Relaxed structures from a DFT study of these cases:
- an O vacancy with 2 N in place of 2 O beside it near the interface of amorphous Al2O3 on amorphous InGaZnO4
- an O vacancy near the interface of amorphous Al2O3 on amorphous InGaZnO4

They can include metastable forms and reference structures, such as a clean host or a free molecule. Learned potentials proposed many of the starting structures, and made any amorphous part.

A periodic cell (Al52Ga20In20N2O155Zn20), relaxed in r2SCAN:
269
Lattice="11 0 0 0 11 0 0 0 25.6374" pbc="T T T"
O 0.266 9.902 0.238
Ga 8.249 3.705 0.327
O 7.557 9.457 0.268
In 2.546 3.953 0.494
Zn 6.871 0.225 0.643
Zn 3.557 0.539 0.704
O 5.692 7.151 0.652
Ga 5.68 5.279 1.095
O 8.941 5.293 1.066
In 3.571 7.501 1.097
O 1.379 7.699 1.138
In 9.404 9.085 1.106
O 5.873 3.228 1.185
In 10.922 6.124 1.162
O 3.824 5.375 1.332
O 3.098 2.223 1.622
O 9.052 2.631 1.619
O 3.374 9.776 1.574
O 0.403 0.959 1.743
Zn 10.961 2.879 1.654
Zn 1.498 9.647 1.8
O 0.9 4.469 2.19
O 5.763 0.303 2.275
O 9.688 7.492 2.55
Ga 5.843 2.102 2.583
O 8.849 10.519 2.599
O 6.424 5.55 2.873
Zn 8.469 5.76 2.936
Ga 10.426 0.29 3.135
O 4.386 7.706 3.089
Ga 2.917 2.044 3.418
In 4.401 9.898 3.429
Zn 8.881 2.83 3.537
O 0.474 9.71 3.472
O 1.174 6.723 3.718
O 7.181 2.028 3.854
O 4.655 2.704 3.898
Ga 10.827 7.955 3.941
Zn 5.059 4.702 4.031
Ga 1.396 4.873 3.96
O 3.023 0.372 4.104
O 9.35 4.534 4.245
O 1.695 3.009 4.328
Zn 2.981 7.138 4.319
In 6.128 7.345 4.28
In 7.55 10.94 4.321
O 6.157 9.416 4.431
O 10.114 1.466 4.491
O 3.266 5.197 4.588
Zn 1.72 10.193 4.932
O 8 6.927 5.032
O 3.112 8.877 5.121
Ga 5.776 2.408 5.517
Zn 0.13 2.842 5.563
O 6.245 4.211 5.567
O 10.759 8.14 5.732
O 8.873 10.165 5.751
O 0.864 4.866 5.868
O 6.651 0.912 6.045
In 8.32 5.005 5.967
O 5.159 6.823 6.124
In 2.818 4.046 6.364
O 4.178 2.346 6.581
In 8.763 8.25 6.635
O 1.036 10.767 6.646
Zn 0.386 6.533 6.659
In 4.074 8.366 6.914
In 9.933 0.466 6.952
Zn 2.799 0.917 7.033
O 9.682 2.62 7.02
O 1.52 2.502 7.075
O 9.518 6.298 7.335
O 4.261 10.456 7.346
Zn 5.69 5.435 7.435
O 1.925 7.642 7.497
Ga 0.983 9.235 7.686
O 7.47 4.551 7.845
O 7.061 8.794 7.837
In 6.477 10.844 7.785
O 4.015 4.526 8.053
O 10.233 9.119 8.279
O 8.423 0.482 8.459
Ga 4.423 2.726 8.525
In 8.059 2.683 8.607
In 0.187 3.051 8.589
O 6.068 1.93 8.698
Zn 8.701 5.593 8.999
O 10.962 1.011 9.102
O 3.324 1.225 9.135
O 4.272 8.365 9.05
O 2.025 9.77 9.245
Ga 3.943 10.275 9.23
O 5.913 6.128 9.378
Zn 2.403 7.733 9.492
O 9.597 3.94 9.631
In 6.348 8.157 9.73
O 1.659 3.776 9.858
Ga 10.076 8.231 9.882
O 5.727 10.414 9.901
Zn 1.582 0.512 9.955
O 0.523 7.147 10.093
O 8.502 7.263 10.053
Ga 4.652 5.272 10.345
In 9.425 0.412 10.396
O 4.476 3.417 10.428
Zn 6.093 1.337 10.624
O 7.978 1.912 10.662
O 3.119 6.391 10.729
Ga 2.83 2.88 11.042
In 1.117 5.426 10.976
O 10.025 9.565 11.194
O 2.141 1.304 11.62
O 7.677 4.811 11.832
Zn 8.38 6.527 11.866
O 3.446 9.314 11.88
In 9.008 3.163 12.044
Ga 4.172 7.47 12.05
O 5.923 8.246 11.983
O 10.273 1.303 12.143
O 5.074 5.732 12.186
O 5.365 1.091 12.342
O 10.674 4.547 12.281
O 2.393 4.113 12.415
Zn 5.201 10.188 12.455
Ga 0.899 1.124 12.964
O 8.521 7.962 13.038
Ga 10.001 9.047 12.994
Al 6.479 4.977 13.102
Ga 2.306 9.079 13.336
Al 0.905 4.039 13.411
O 0.598 8.097 13.353
Zn 3.752 4.884 13.595
O 3.19 7.326 13.588
Ga 6.152 2.079 13.703
O 5.378 3.748 13.707
N 7.983 2.479 13.784
Ga 6.75 8.061 13.884
O 1.325 10.638 13.885
O 6.315 9.91 14.123
O 0.808 2.509 14.183
O 1.242 5.356 14.422
N 7.069 6.082 14.459
O 9.566 10.054 14.462
In 9.052 1.083 14.825
Al 0.681 6.975 14.766
O 3.031 9.309 15.108
O 5.333 1.432 15.326
O 3.909 5.716 15.399
O 10.074 7.236 15.418
O 5.428 7.699 15.423
Al 3.556 7.592 15.46
Al 6.106 10.845 15.626
Al 8.449 6.479 15.684
Al 1.787 10.407 15.692
O 2.869 3.404 15.766
Al 5.644 5.814 15.794
Al 9.686 8.982 15.899
O 1.872 7.033 16.04
Al 1.181 2.524 16.053
Al 2.215 5.114 16.06
O 8.032 8.261 16.162
O 7.749 0.179 16.277
O 2.036 1.009 16.273
O 10.354 1.944 16.26
Al 4.469 2.753 16.299
O 0.296 9.633 16.408
O 5.666 4.109 16.561
O 0.486 4.184 16.562
O 8.716 4.988 16.627
Al 9.727 3.508 16.869
Al 6.387 8.249 16.934
O 5.414 9.819 16.865
O 7.969 2.729 17.272
O 6.618 6.359 17.294
O 3.9 7.71 17.405
Al 7.189 4.295 17.451
O 2.569 10.17 17.673
Al 7.809 1.084 17.808
O 2.462 5.206 17.847
O 4.187 1.945 17.859
Al 4.069 9.365 17.892
Al 2.519 1.054 18.133
Al 0.818 9.544 18.135
O 1.362 2.48 18.169
Al 2.62 6.883 18.311
Al 1.037 4.3 18.493
O 6.396 0.506 18.678
O 10.08 3.428 18.65
O 1.261 7.932 18.652
O 6.706 8.474 18.695
O 10.073 9.036 18.661
O 9.251 0.78 18.792
O 0.733 0.144 18.95
Al 10.795 1.769 18.912
O 10.946 5.683 18.862
Al 7.13 6.733 19.078
O 7.436 4.707 19.196
Al 10.592 7.38 19.321
Al 5.032 1.501 19.432
Al 9.345 4.981 19.404
O 8.845 6.759 19.385
O 4.486 9.341 19.652
Al 9.412 10.27 19.718
O 3.288 0.856 19.844
Al 6.312 9.936 19.803
O 3.369 6.735 19.938
O 1.77 4.238 20.3
O 5.872 6.336 20.282
O 5.925 2.787 20.421
O 7.91 10.169 20.541
O 0.364 1.863 20.621
Al 4.769 7.723 20.724
Al 0.895 0.128 20.823
Al 6.057 4.595 20.767
O 5.486 0.344 20.896
O 2.018 9.728 20.893
Al 2.867 5.449 21.015
O 0.036 7.395 21.048
Al 3.705 10.464 20.962
O 9.715 4.649 21.073
O 10.35 10.338 21.171
O 6.146 8.726 21.447
Al 1.286 3.02 21.491
O 4.298 4.543 21.603
Al 6.522 1.631 21.803
Al 1.619 8.121 21.79
Al 0.032 5.737 21.912
O 3.574 8.213 22.016
O 1.806 6.254 22.179
Al 7.524 9.569 22.156
O 8.189 2.302 22.256
O 7.114 4.84 22.277
O 2.663 2.407 22.488
Al 8.761 4.127 22.455
O 0.959 0.372 22.631
O 0.488 3.994 22.685
O 3.817 10.897 22.779
Al 4.09 3.361 22.913
Al 10.54 10.181 22.949
O 6.935 0.071 23.017
O 8.987 9.036 23.036
O 5.567 2.405 23.112
O 9.771 5.896 23.196
Al 2.435 0.827 23.345
O 0.698 8.777 23.299
O 4.97 6.395 23.596
Al 4.115 7.877 23.637
Al 6.527 5.738 23.708
Al 5.302 10.796 23.746
Al 9.243 7.431 23.814
Al 8.643 1.663 23.871
O 9.934 0.49 24.226
O 9.269 3.488 24.192
O 7.535 7.131 24.204
Al 0.047 3.939 24.35
O 5.346 9.091 24.257
O 4.023 3.475 24.681
O 2.811 8.036 24.778
O 2.135 0.552 25.014
Al 5.683 2.653 25.009
Al 1.024 8.362 25.032
O 6.659 4.565 25.069
O 5.157 0.812 25.201
O 7.459 1.926 25.183
O 0.968 5.145 25.225
Al 6.547 8.204 25.222
O 10.221 7.66 25.281
O 0.53 2.573 25.352
Al 0.417 0.74 25.517

A periodic cell (Al52Ga20In20N2O155Zn20, charge +3, net moment 1 μB), relaxed in r2SCAN:
269
Lattice="11 0 0 0 11 0 0 0 25.6374" pbc="T T T"
O 7.569 9.49 0.249
Ga 8.301 3.751 0.304
O 0.281 9.941 0.251
In 2.584 3.966 0.492
O 5.675 7.185 0.622
Zn 3.564 0.562 0.702
Zn 6.995 0.271 0.755
In 9.413 9.121 1.048
Ga 5.704 5.312 1.063
O 8.968 5.34 1.06
In 3.577 7.512 1.121
O 5.872 3.261 1.179
In 10.94 6.169 1.159
O 1.403 7.74 1.173
O 3.851 5.38 1.37
O 9.1 2.683 1.615
Zn 0.001 2.942 1.648
O 3.118 2.224 1.677
O 3.305 9.904 1.707
O 0.425 1.011 1.752
Zn 1.438 9.671 1.845
O 0.922 4.532 2.2
O 5.804 0.331 2.425
O 8.719 10.685 2.41
O 9.611 7.574 2.536
Ga 5.752 2.171 2.577
O 6.405 5.622 2.854
Zn 8.432 5.855 2.892
Ga 10.291 0.39 3.03
O 4.296 7.755 3.118
Ga 2.845 2.092 3.458
Zn 8.825 2.971 3.487
O 0.304 9.787 3.452
In 4.243 9.954 3.559
O 7.124 2.204 3.833
O 1.02 6.797 3.791
O 4.585 2.788 3.908
Zn 4.96 4.791 3.911
Ga 1.315 4.954 3.972
Ga 10.667 8.039 3.978
In 7.32 10.976 4.114
O 9.379 4.635 4.229
Zn 2.851 7.208 4.29
In 6.034 7.393 4.302
O 2.922 0.52 4.431
O 10.069 1.552 4.445
O 1.644 3.092 4.364
O 3.2 5.283 4.577
O 5.966 9.458 4.574
O 7.934 7.007 5.006
Zn 1.475 10.199 4.95
O 2.927 8.946 5.125
Ga 5.822 2.55 5.442
O 8.73 10.108 5.418
O 6.189 4.376 5.528
Zn 0.113 2.998 5.601
O 10.682 8.27 5.793
O 6.607 0.984 5.933
O 0.846 4.939 5.927
In 8.307 5.102 5.917
O 5.065 6.937 6.172
In 2.801 4.106 6.323
In 9.708 0.613 6.398
Zn 2.854 0.967 6.523
O 4.227 2.457 6.573
In 8.639 8.337 6.582
O 0.752 10.857 6.629
Zn 0.315 6.611 6.659
In 3.889 8.437 6.916
O 9.788 2.669 7.04
O 1.61 2.489 7.084
Zn 5.734 5.483 7.305
O 9.442 6.412 7.318
O 4.112 10.574 7.336
O 1.766 7.765 7.535
Ga 0.758 9.349 7.684
In 6.338 10.935 7.663
O 7.481 4.545 7.801
O 6.992 8.926 7.802
O 4.021 4.586 8.031
O 8.408 0.538 8.098
Ga 4.411 2.687 8.481
In 8.111 2.672 8.506
O 10.084 9.203 8.515
O 6.09 1.942 8.63
In 0.35 2.983 8.66
Zn 8.714 5.587 8.936
O 4.099 8.453 9.077
O 1.884 9.875 9.214
Ga 3.801 10.419 9.209
O 3.311 1.349 9.409
O 5.849 6.163 9.359
Zn 2.239 7.805 9.493
O 9.659 3.951 9.574
In 6.232 8.205 9.598
O 10.766 1.339 9.849
Ga 4.364 5.22 9.794
O 1.911 3.829 9.89
O 5.6 10.504 9.893
In 9.191 10.991 9.939
Ga 10.009 8.088 9.999
O 8.396 7.181 10.067
Zn 1.366 0.384 10.181
O 0.513 7.076 10.189
O 4.592 3.467 10.37
Zn 6.069 1.44 10.584
O 8.019 1.671 10.591
O 3.174 6.319 10.761
Ga 2.985 2.609 10.956
In 1.099 5.356 11.1
O 9.862 9.493 11.263
In 9.459 2.906 11.527
Zn 7.919 6.396 11.749
O 5.736 8.341 11.733
O 1.967 1.231 11.771
Ga 4.01 7.65 11.8
O 3.185 9.334 11.848
O 0.326 3.622 12.016
O 4.946 1.161 12.142
O 8.159 4.451 12.051
Zn 5.125 10.243 12.215
O 3.181 3.451 12.836
O 9.89 1.24 12.913
O 6.277 6.135 13.006
Ga 9.746 8.966 13.04
Ga 0.735 1.141 13.122
O 8.329 7.787 13.123
O 0.538 8.168 13.257
Ga 2.088 9.254 13.293
Al 1.462 3.762 13.36
Al 7.077 4.608 13.391
O 1.27 5.493 13.364
Ga 4.622 2.244 13.548
O 3.674 7.057 13.475
Zn 4.356 5.193 13.554
Ga 6.505 7.978 13.661
O 5.681 3.691 13.793
O 6.086 9.852 13.962
O 1.33 10.714 14.076
O 0.987 2.47 14.366
Al 0.698 6.781 14.38
O 9.549 9.924 14.587
In 9.266 1.077 14.925
N 8.273 4.808 14.851
O 3.013 9.105 14.967
N 8.877 3.74 15.116
O 5.017 1.421 15.222
O 10.249 7.065 15.309
Al 3.485 7.408 15.263
Al 6.006 10.865 15.441
O 3.986 5.645 15.501
O 5.964 7.367 15.45
O 1.86 6.722 15.667
O 2.987 3.381 15.832
Al 1.962 10.325 15.802
Al 9.967 8.808 15.898
O 7.608 0.417 16.07
Al 8.836 6.334 16.072
Al 1.314 2.47 16.167
Al 2.302 5.02 16.208
O 2.187 0.942 16.365
O 0.617 4.227 16.368
O 8.424 8.077 16.45
O 0.481 9.509 16.45
O 10.495 1.866 16.464
Al 4.527 2.751 16.468
Al 5.339 5.94 16.541
O 5.561 9.668 16.707
Al 9.844 3.553 16.846
O 5.661 4.157 16.874
Al 6.739 8.25 16.938
O 8.013 2.772 17.339
O 8.948 5.118 17.336
O 4.043 7.466 17.317
O 6.729 6.325 17.567
O 2.767 9.995 17.596
Al 7.26 4.311 17.73
Al 7.824 1.086 17.768
O 2.554 5.176 17.941
Al 4.28 9.202 17.851
O 4.279 1.889 17.952
O 1.517 2.515 18.127
Al 2.614 0.992 18.199
Al 0.978 9.479 18.186
Al 2.773 6.807 18.489
O 10.281 3.418 18.634
O 1.421 7.854 18.631
O 6.445 0.445 18.652
O 9.316 0.697 18.68
Al 1.131 4.256 18.685
O 6.852 8.53 18.708
O 10.261 9.016 18.742
O 0.925 0.147 18.849
Al 10.879 1.717 18.769
O 0.093 5.687 18.933
Al 7.262 6.83 19.28
O 7.513 4.638 19.447
Al 9.443 4.986 19.359
Al 10.713 7.367 19.397
Al 5.1 1.432 19.515
O 8.966 6.787 19.513
O 4.585 9.239 19.63
Al 9.473 10.25 19.715
Al 6.394 9.933 19.848
O 3.355 0.76 19.892
O 3.507 6.681 20.061
O 1.881 4.217 20.389
O 5.975 6.343 20.38
O 0.467 1.854 20.51
O 5.976 2.726 20.478
O 7.991 10.205 20.573
Al 0.997 0.14 20.778
Al 6.177 4.559 20.827
Al 4.887 7.697 20.847
O 2.046 9.682 20.847
O 5.564 0.273 20.916
Al 3.761 10.342 21.017
O 9.826 4.645 21.057
O 0.15 7.395 21.102
O 10.438 10.377 21.139
Al 2.974 5.409 21.155
Al 1.318 2.962 21.524
O 6.27 8.717 21.46
O 4.415 4.508 21.667
Al 6.609 1.599 21.841
Al 1.678 8.137 21.84
Al 0.117 5.724 21.936
O 3.657 8.343 22.032
Al 7.616 9.596 22.193
O 8.261 2.31 22.271
O 7.196 4.83 22.334
O 1.906 6.272 22.255
Al 8.852 4.14 22.445
O 2.725 2.404 22.502
O 1.037 0.417 22.578
O 0.548 3.979 22.705
O 3.888 10.91 22.809
Al 4.166 3.309 22.94
Al 10.621 10.227 22.924
O 9.087 9.059 23.035
O 7.015 0.085 23.051
O 5.619 2.325 23.161
O 9.84 5.899 23.199
Al 2.497 0.83 23.346
O 0.788 8.843 23.316
O 5.04 6.484 23.5
Al 6.576 5.775 23.706
Al 4.165 7.951 23.67
Al 9.301 7.44 23.806
Al 5.373 10.857 23.797
Al 8.702 1.69 23.892
O 10.019 0.535 24.216
O 9.331 3.511 24.212
O 7.59 7.166 24.21
O 5.391 9.142 24.269
Al 0.102 3.974 24.368
O 4.077 3.47 24.701
O 2.859 8.081 24.816
O 2.164 0.556 25.009
Al 5.732 2.643 25.045
Al 1.066 8.409 25.049
O 6.688 4.617 25.086
O 7.517 1.959 25.211
O 1.017 5.187 25.24
Al 6.576 8.232 25.216
O 5.225 0.815 25.3
O 10.283 7.684 25.27
O 0.615 2.617 25.374
Al 0.457 0.78 25.52

A periodic cell (Al52Ga20In20N2O155Zn20, charge +4), relaxed in r2SCAN:
269
Lattice="11 0 0 0 11 0 0 0 25.6374" pbc="T T T"
Ga 8.246 3.735 0.222
O 0.25 9.922 0.24
O 7.568 9.473 0.325
O 5.568 7.146 0.389
In 2.559 3.98 0.495
Zn 6.828 0.201 0.732
Zn 3.51 0.578 0.703
O 8.923 5.321 1.011
Ga 5.67 5.321 1.053
In 3.548 7.541 1.107
O 1.39 7.74 1.126
In 9.427 9.129 1.131
O 5.931 3.29 1.201
In 10.947 6.151 1.155
O 3.822 5.402 1.354
O 3.084 2.262 1.632
O 9.088 2.803 1.624
O 3.378 9.827 1.593
O 0.356 0.971 1.736
Zn 0.018 2.891 1.661
Zn 1.497 9.708 1.791
O 0.9 4.499 2.215
O 5.822 0.368 2.391
O 9.708 7.512 2.528
Ga 5.896 2.185 2.621
O 8.832 10.575 2.632
O 6.416 5.661 2.816
Zn 8.448 5.826 2.871
O 4.422 7.764 3.07
Ga 10.41 0.339 3.175
Ga 2.945 2.123 3.44
In 4.408 9.968 3.446
O 0.471 9.759 3.464
Zn 8.934 2.898 3.551
O 1.19 6.763 3.71
O 7.223 2.136 3.895
O 4.679 2.798 3.902
Ga 10.847 7.996 3.917
Zn 5.034 4.805 3.983
Ga 1.388 4.908 3.982
O 3.063 0.459 4.133
O 9.332 4.642 4.181
Zn 2.988 7.2 4.297
In 6.151 7.431 4.27
In 7.521 0.035 4.358
O 1.744 3.06 4.407
O 10.164 1.595 4.476
O 6.13 9.497 4.532
O 3.26 5.273 4.627
Zn 1.728 10.294 4.887
O 8.027 7.034 4.999
O 3.104 8.945 5.08
Ga 5.755 2.518 5.543
O 6.21 4.331 5.554
Zn 0.177 2.855 5.673
O 10.782 8.213 5.712
O 8.894 10.294 5.772
O 0.825 4.903 5.86
In 8.32 5.101 5.899
O 6.677 1.064 6.11
O 5.204 6.872 6.115
In 2.794 4.144 6.412
O 4.153 2.459 6.619
Zn 0.364 6.57 6.625
In 8.763 8.35 6.588
O 1.06 10.873 6.622
In 4.138 8.446 6.84
Zn 2.768 1 7.029
In 9.947 0.495 7.091
O 9.722 2.66 7.146
O 1.51 2.648 7.238
O 9.5 6.363 7.291
O 4.304 10.509 7.317
Zn 5.711 5.442 7.377
O 1.96 7.645 7.371
Ga 1.008 9.235 7.506
O 7.497 4.56 7.762
O 7.064 8.888 7.817
In 6.427 10.923 7.8
O 10.262 9.178 8.14
O 4.034 4.595 8.175
O 8.354 0.529 8.534
Ga 4.323 2.726 8.587
In 8.024 2.698 8.588
O 6.025 2.038 8.768
In 0.147 3.164 8.778
Zn 8.661 5.636 8.917
O 4.304 8.373 8.986
O 3.26 1.202 9.066
O 2.019 9.741 9.128
O 10.87 1.117 9.233
Ga 3.906 10.28 9.186
Zn 2.393 7.691 9.334
O 5.993 6.074 9.395
In 6.367 8.137 9.634
Ga 10.184 8.223 9.72
O 9.388 3.994 9.787
Zn 1.53 0.445 9.879
O 0.547 7.037 9.945
O 8.559 7.299 9.941
O 5.618 10.517 9.987
O 1.541 3.982 10.06
Ga 4.554 5.228 10.127
In 9.343 0.366 10.459
O 4.307 3.404 10.509
O 3.188 6.447 10.643
Zn 5.977 1.453 10.652
O 7.917 1.866 10.804
O 10.237 9.575 10.93
Ga 2.629 2.951 11.196
In 1.265 5.654 11.29
O 1.992 1.281 11.54
Zn 8.629 6.702 11.748
O 5.95 8.305 11.817
O 3.457 9.322 11.807
Ga 4.224 7.478 11.923
In 8.877 3.321 11.955
O 5.088 5.738 12.187
Zn 5.072 10.341 12.237
O 5.222 1.261 12.389
O 10.815 3.014 12.371
O 7.963 5.13 12.472
O 10.029 0.424 12.609
O 2.348 4.162 12.656
O 8.639 8.317 12.7
Ga 0.747 1.157 12.9
Ga 10.127 9.474 12.864
O 0.177 5.545 13.078
O 0.558 8.256 13.146
Ga 2.255 9.138 13.197
Al 6.426 5.327 13.267
O 3.079 7.251 13.341
Ga 6.99 8.456 13.441
Al 0.738 3.864 13.639
Zn 3.881 4.734 13.591
N 7.896 2.256 13.653
Ga 6.011 2.143 13.785
O 1.376 10.637 13.877
O 5.628 3.94 13.993
O 6.2 10.004 14.017
O 1.27 2.258 14.207
Al 0.394 6.845 14.228
N 6.884 6.769 14.508
O 9.508 9.879 14.613
In 9.07 0.873 14.729
Al 3.191 7.412 15.103
O 3.022 9.154 15.059
O 9.978 7.13 15.183
O 5.276 1.445 15.413
O 3.821 5.727 15.377
O 0.668 4.267 15.476
O 1.614 6.706 15.486
O 5.817 7.288 15.462
Al 1.804 10.335 15.643
Al 6.031 10.807 15.605
Al 8.424 6.512 15.714
O 2.948 3.367 15.898
Al 9.854 8.806 15.927
O 10.259 2.054 16.047
Al 1.253 2.466 15.964
Al 2.199 5.03 16.04
O 7.651 0.164 16.225
O 1.979 0.898 16.387
O 8.499 4.892 16.446
O 0.417 9.463 16.435
Al 4.442 2.692 16.5
O 8.28 8.153 16.486
Al 5.063 5.963 16.626
O 5.463 9.57 16.75
Al 9.313 3.321 16.782
O 5.385 4.203 16.962
Al 6.648 8.24 17.054
O 7.665 2.674 17.215
O 4.003 7.397 17.394
O 6.602 6.313 17.538
Al 7.049 4.334 17.569
O 2.668 10 17.687
Al 7.684 0.998 17.793
O 2.441 5.213 17.814
Al 4.165 9.18 17.883
O 4.094 1.829 17.991
O 1.235 2.631 17.993
Al 2.48 0.898 18.174
Al 0.93 9.451 18.18
O 9.848 3.353 18.468
Al 2.758 6.776 18.563
O 1.348 7.764 18.581
O 6.297 0.401 18.672
O 9.23 0.707 18.653
O 0.797 0.192 18.813
Al 10.732 1.783 18.8
Al 1.282 4.253 18.77
O 6.821 8.469 18.795
O 10.219 8.972 18.751
O 0.046 5.487 18.931
Al 7.22 6.747 19.23
O 7.471 4.6 19.291
O 8.952 6.634 19.288
Al 10.674 7.263 19.31
Al 9.376 4.845 19.421
Al 4.953 1.365 19.546
O 4.521 9.315 19.612
Al 9.411 10.233 19.681
Al 6.284 9.876 19.887
O 3.186 0.725 19.971
O 3.511 6.601 20.131
O 5.895 2.717 20.434
O 1.963 4.142 20.419
O 6.002 6.265 20.398
O 0.385 1.925 20.479
O 7.924 10.201 20.543
Al 0.948 0.16 20.714
O 1.875 9.606 20.744
Al 6.144 4.5 20.794
O 5.532 0.283 20.974
O 0.064 7.305 21.034
Al 3.616 10.187 21.007
O 9.753 4.576 21.094
O 10.36 10.44 21.107
Al 2.956 5.374 21.248
Al 4.966 7.467 21.225
O 6.238 8.721 21.501
Al 1.287 2.923 21.565
O 4.402 4.47 21.745
Al 6.573 1.602 21.757
Al 1.568 8.106 21.793
Al 0.044 5.7 21.96
O 3.568 8.442 21.984
O 8.19 2.308 22.238
Al 7.609 9.603 22.177
O 7.133 4.797 22.316
O 1.837 6.272 22.258
O 1.001 0.422 22.512
O 2.675 2.377 22.546
Al 8.775 4.096 22.492
O 0.528 3.987 22.704
O 3.814 10.863 22.803
Al 10.578 10.227 22.88
Al 4.14 3.224 22.954
O 5.069 6.734 23.04
O 9.066 9.042 23.003
O 7.115 0.124 23.09
O 5.542 2.157 23.147
O 9.769 5.908 23.19
Al 2.44 0.783 23.343
O 0.73 8.832 23.277
Al 6.489 5.831 23.626
Al 4.127 8.151 23.641
Al 5.352 0.011 23.712
Al 8.519 1.49 23.811
Al 9.257 7.444 23.814
O 9.96 0.495 24.17
O 9.277 3.514 24.194
O 7.525 7.193 24.163
O 5.409 9.26 24.24
Al 0.047 3.929 24.369
O 4.079 3.483 24.694
O 2.827 8.083 24.765
O 2.1 0.523 25.001
O 6.575 4.648 25.002
Al 1.022 8.403 25.023
Al 5.699 2.657 25.085
O 7.474 1.965 25.198
O 0.977 5.147 25.231
Al 6.562 8.293 25.183
O 5.175 0.842 25.298
O 10.236 7.676 25.274
O 0.548 2.575 25.361
Al 0.387 0.754 25.508
